Relaxed point defects in Sn4TeSe7 (R3m)

Each is one defect in a periodic cell, named by the atoms that it adds and removes. Nearby atoms may have rearranged, and its site needn't be the most stable one. Unless it was free, the lattice is the bulk crystal's, which may come from another functional.

Sn in place of one Te atom (Se28Sn17Te3, charge -2), relaxed in r2SCAN+rVV10:
48
Lattice="0 8.9979 6.2649 7.7924 -4.499 6.2649 7.7924 4.499 -6.2649" pbc="T T T"
Sn 7.813 4.498 -3.159
Sn 3.965 2.311 -3.104
Sn 11.595 2.313 -3.129
Sn 7.78 8.925 -3.105
Se 5.958 1.189 -1.603
Se 9.603 1.216 -1.601
Se 4.018 4.597 -1.595
Se 11.55 4.588 -1.603
Se 5.831 7.734 -1.596
Se 9.747 7.758 -1.604
Sn 3.983 0.08 -0.096
Sn 2.062 3.443 -0.086
Sn 5.774 3.342 0.175
Sn 9.843 3.327 0.205
Sn 7.795 6.839 0.175
Se 13.679 -1.087 1.516
Se 5.771 -1.081 1.61
Se 9.796 -1.078 1.624
Se 3.868 2.232 1.627
Se 11.766 2.214 1.623
Se 1.915 5.579 1.623
Se 13.632 5.569 1.622
Se 7.801 9.047 1.624
Se 3.927 9.06 1.627
Se 11.626 9.051 1.614
Se 7.807 2.218 1.676
Se 5.817 5.65 1.686
Se 9.784 5.644 1.675
Sn 7.789 4.514 3.23
Te 7.807 0.08 4.415
Te 3.933 6.738 4.443
Te 11.64 6.716 4.412
Se 9.798 -3.33 4.639
Se 5.827 3.392 4.751
Se 9.73 3.394 4.767
Se 7.779 6.772 4.753
Sn 5.739 -1.059 6.147
Sn 11.59 9.07 6.148
Sn 1.935 5.523 6.171
Sn 13.638 5.507 6.181
Sn 7.772 2.299 6.335
Sn 5.851 5.63 6.332
Sn 9.702 5.636 6.334
Se 1.904 7.909 7.726
Se 7.79 -2.287 7.781
Se 7.767 4.529 7.94
Se 7.792 2.192 10.908
Se 5.769 5.678 10.872

Sn in place of one Se atom (Se27Sn17Te4, charge +2), relaxed in r2SCAN+rVV10:
48
Lattice="0 8.9979 6.2649 7.7924 -4.499 6.2649 7.7924 4.499 -6.2649" pbc="T T T"
Te 7.792 4.486 -1.88
Sn 5.86 3.365 -0.052
Sn 9.763 3.375 -0.07
Sn 7.806 6.758 -0.063
Sn 11.635 -0.02 0.034
Sn 13.63 3.43 0.033
Sn 2 3.456 0.043
Sn 5.806 10.063 0.025
Sn 9.768 10.107 0.025
Se 3.917 2.287 1.548
Se 7.849 2.268 1.517
Se 11.717 2.266 1.532
Se 5.85 5.617 1.537
Se 9.752 5.591 1.524
Se 7.78 9.018 1.543
Se 9.778 12.331 1.62
Sn 7.803 4.505 3.019
Te 7.806 -0.135 4.345
Te 3.792 6.78 4.304
Te 11.803 6.771 4.334
Se 3.942 -0.062 4.646
Se 1.94 3.45 4.632
Se 13.654 3.439 4.642
Se 5.813 10.129 4.627
Se 9.799 10.118 4.644
Se 11.644 -0.051 4.659
Se 5.865 3.406 4.674
Se 9.684 3.433 4.727
Se 7.761 6.698 4.719
Se 1.933 10.11 4.71
Sn 7.762 2.074 6.047
Sn 5.656 5.694 6.019
Sn 9.883 5.749 6.045
Sn 3.977 8.962 6.299
Se 7.856 -2.166 7.796
Se 5.859 1.181 7.833
Se 9.678 1.205 7.811
Se 4.006 4.496 7.773
Se 11.579 4.524 7.78
Se 5.931 7.689 7.805
Se 9.675 7.792 7.843
Se 13.589 7.791 7.823
Sn 7.801 0.028 9.374
Sn 7.771 4.578 9.394
Sn 3.918 6.715 9.358
Sn 11.677 6.725 9.378
Se 7.787 2.294 10.954
Se 5.862 5.616 10.958

Sn in place of one Se atom (Se27Sn17Te4, charge +4), relaxed in r2SCAN+rVV10:
48
Lattice="0 8.9979 6.2649 7.7924 -4.499 6.2649 7.7924 4.499 -6.2649" pbc="T T T"
Se 9.726 3.45 -4.635
Te 7.887 4.613 -1.82
Se 9.749 1.188 -1.555
Se 13.601 1.154 -1.559
Se 5.891 7.911 -1.555
Se 7.771 11.189 -1.559
Se 1.974 1.138 -1.492
Se 5.817 1.138 -1.51
Se 3.888 4.467 -1.499
Sn 5.877 3.411 -0.058
Sn 11.664 0.018 0.032
Sn 13.661 3.334 0.019
Sn 9.743 3.371 0.019
Sn 7.591 6.681 0.133
Sn 9.696 10.351 0.12
Se 7.762 2.345 1.55
Se 11.689 2.295 1.546
Se 9.726 5.662 1.488
Se 13.522 5.685 1.488
Se 7.877 8.957 1.477
Se 9.719 -1.117 1.591
Se 0.02 2.327 1.635
Se 3.896 2.254 1.568
Se 1.886 5.554 1.646
Se 5.777 5.6 1.624
Sn 15.322 4.643 2.997
Sn 11.661 -2.244 3.135
Sn 7.866 4.548 3.106
Sn 11.673 11.144 3.101
Sn 3.306 2.586 4.211
Te 3.855 6.632 4.443
Te 7.795 0.002 4.484
Te 11.669 6.765 4.482
Se 3.909 -0.028 4.69
Se 5.87 3.37 4.693
Se 9.696 3.383 4.709
Se 7.739 6.701 4.71
Sn 3.891 8.958 6.225
Sn 9.726 -1.121 6.274
Sn 7.839 2.246 6.291
Sn 5.84 5.616 6.282
Sn 9.712 5.634 6.291
Sn 13.59 5.644 6.297
Se 3.838 4.486 7.739
Se 7.752 4.476 7.807
Se 11.681 4.53 7.841
Se 5.751 7.836 7.826
Se 13.6 7.85 7.849

Sn in place of one Se atom (Se27Sn17Te4, charge -2), loosely relaxed in r2SCAN+rVV10:
48
Lattice="0 8.9979 6.2649 7.7924 -4.499 6.2649 7.7924 4.499 -6.2649" pbc="T T T"
Se 9.771 3.358 -4.667
Te 7.806 4.493 -1.887
Sn 5.839 3.351 -0.071
Sn 9.776 3.359 -0.082
Sn 7.815 6.772 -0.075
Sn 1.982 3.482 0.045
Sn 5.769 10.045 0.046
Sn 3.977 -0.022 0.056
Sn 9.797 10.073 0.055
Se 7.815 2.25 1.499
Se 11.703 2.242 1.548
Se 5.865 5.618 1.495
Se 9.752 5.61 1.501
Se 3.906 2.253 1.586
Se 7.798 8.994 1.585
Sn 7.81 4.492 3.049
Te 7.791 -0.091 4.335
Te 3.767 6.822 4.32
Te 11.758 6.786 4.342
Se 3.967 -0.024 4.632
Se 11.69 0.008 4.639
Se 1.958 3.428 4.623
Se 13.628 3.374 4.641
Se 5.807 10.1 4.622
Se 9.798 10.079 4.635
Se 5.88 -3.395 4.728
Se 5.816 3.369 4.659
Se 9.753 3.365 4.665
Se 7.782 6.776 4.658
Sn 7.776 2.108 6.045
Sn 5.684 5.715 6.018
Sn 9.849 5.704 6.057
Sn 5.85 -1.064 6.298
Sn 11.636 8.961 6.298
Se 7.805 -2.212 7.838
Se 5.83 1.211 7.808
Se 9.712 1.255 7.83
Se 4.011 4.444 7.812
Se 11.576 4.455 7.831
Se 5.957 7.794 7.813
Se 13.612 7.848 7.839
Se 9.658 7.85 7.81
Sn 7.778 0.022 9.362
Sn 7.798 4.505 9.4
Sn 3.944 6.723 9.354
Sn 11.664 6.751 9.358
Se 7.788 2.293 10.965
Se 9.707 5.607 10.969

Te in place of one Se atom (Se27Sn16Te5, charge +2), relaxed in r2SCAN+rVV10:
48
Lattice="0 8.9979 6.2649 7.7924 -4.499 6.2649 7.7924 4.499 -6.2649" pbc="T T T"
Te 8.275 5.139 -1.936
Se 9.745 1.328 -1.557
Se 4.09 4.453 -1.535
Se 5.849 7.919 -1.503
Se 7.847 11.149 -1.542
Sn 11.673 0.08 -0.013
Sn 9.917 3.524 -0.011
Sn 5.654 3.162 0.146
Sn 9.66 10.099 0.184
Sn 7.479 6.771 0.312
Se 7.829 2.37 1.387
Se 13.643 -1.108 1.546
Se 9.782 -1.105 1.555
Se 3.774 2.099 1.565
Se 11.707 2.288 1.553
Se 9.626 5.662 1.639
Se 11.692 9.006 1.602
Se 9.737 12.363 1.563
Se 5.705 5.468 1.676
Se 7.699 9.019 1.671
Sn 3.944 -2.241 3.135
Sn 15.568 4.459 3.097
Sn 3.95 11.25 3.083
Sn 7.799 4.431 3.218
Te 7.905 0.026 4.366
Te 11.636 6.798 4.449
Te 2.128 2.981 4.541
Te 3.799 6.483 4.464
Se 4.086 0.027 4.688
Se 5.883 3.287 4.732
Se 9.754 3.365 4.727
Se 7.729 6.693 4.707
Se 5.846 10.081 4.678
Sn 5.905 -1.133 6.198
Sn 9.763 -1.125 6.192
Sn 13.603 5.699 6.221
Sn 3.829 8.918 6.155
Sn 7.831 2.234 6.275
Sn 5.862 5.539 6.271
Sn 9.711 5.618 6.266
Se 7.771 -2.241 7.693
Se 5.759 7.848 7.726
Se 5.883 1.094 7.833
Se 9.719 1.058 7.797
Se 7.799 4.486 7.837
Se 11.725 4.546 7.797
Se 5.844 5.621 10.943
Se 9.783 5.646 10.905

Te in place of one Se atom (Se27Sn16Te5, charge +4), relaxed in r2SCAN+rVV10:
48
Lattice="0 8.9979 6.2649 7.7924 -4.499 6.2649 7.7924 4.499 -6.2649" pbc="T T T"
Sn 11.644 2.258 -3.085
Te 8.052 4.747 -1.846
Se 5.94 1.178 -1.592
Se 3.912 4.467 -1.566
Se 9.727 1.221 -1.536
Se 5.815 7.805 -1.466
Sn 5.897 3.507 -0.088
Sn 11.691 0.055 0.009
Sn 2.049 3.197 -0.013
Sn 9.825 3.421 0.049
Sn 4.104 0.253 0.119
Sn 9.526 10.424 0.07
Sn 7.774 6.876 0.24
Se 2.052 -0.935 1.5
Se 7.738 2.361 1.493
Se 9.758 -1.141 1.588
Se 11.74 2.269 1.551
Se 4.029 2.359 1.618
Se 5.862 5.668 1.589
Se 7.809 9.15 1.612
Se 1.974 5.554 1.688
Se 9.698 5.599 1.692
Sn 15.398 4.321 3.121
Sn 3.964 11.25 3.087
Sn 7.761 4.482 3.192
Te 3.445 5.502 3.819
Te 11.623 6.839 4.413
Te 8.015 0.055 4.538
Te 2.085 2.944 4.472
Se 15.469 6.652 4.613
Se 3.977 0.001 4.697
Se 7.591 6.721 4.747
Se 2.154 9.971 4.709
Se 5.815 3.383 4.798
Se 9.693 3.414 4.788
Sn 5.856 -1.144 6.16
Sn 13.539 5.628 6.208
Sn 7.733 2.351 6.298
Sn 9.732 5.673 6.261
Sn 6.066 5.523 6.513
Se 3.814 4.648 7.625
Se 7.729 -2.287 7.681
Se 5.873 1.111 7.833
Se 11.69 4.517 7.818
Se 13.642 7.838 7.774
Se 5.823 7.852 7.834
Se 7.907 4.468 7.991
Se 5.813 5.63 10.885
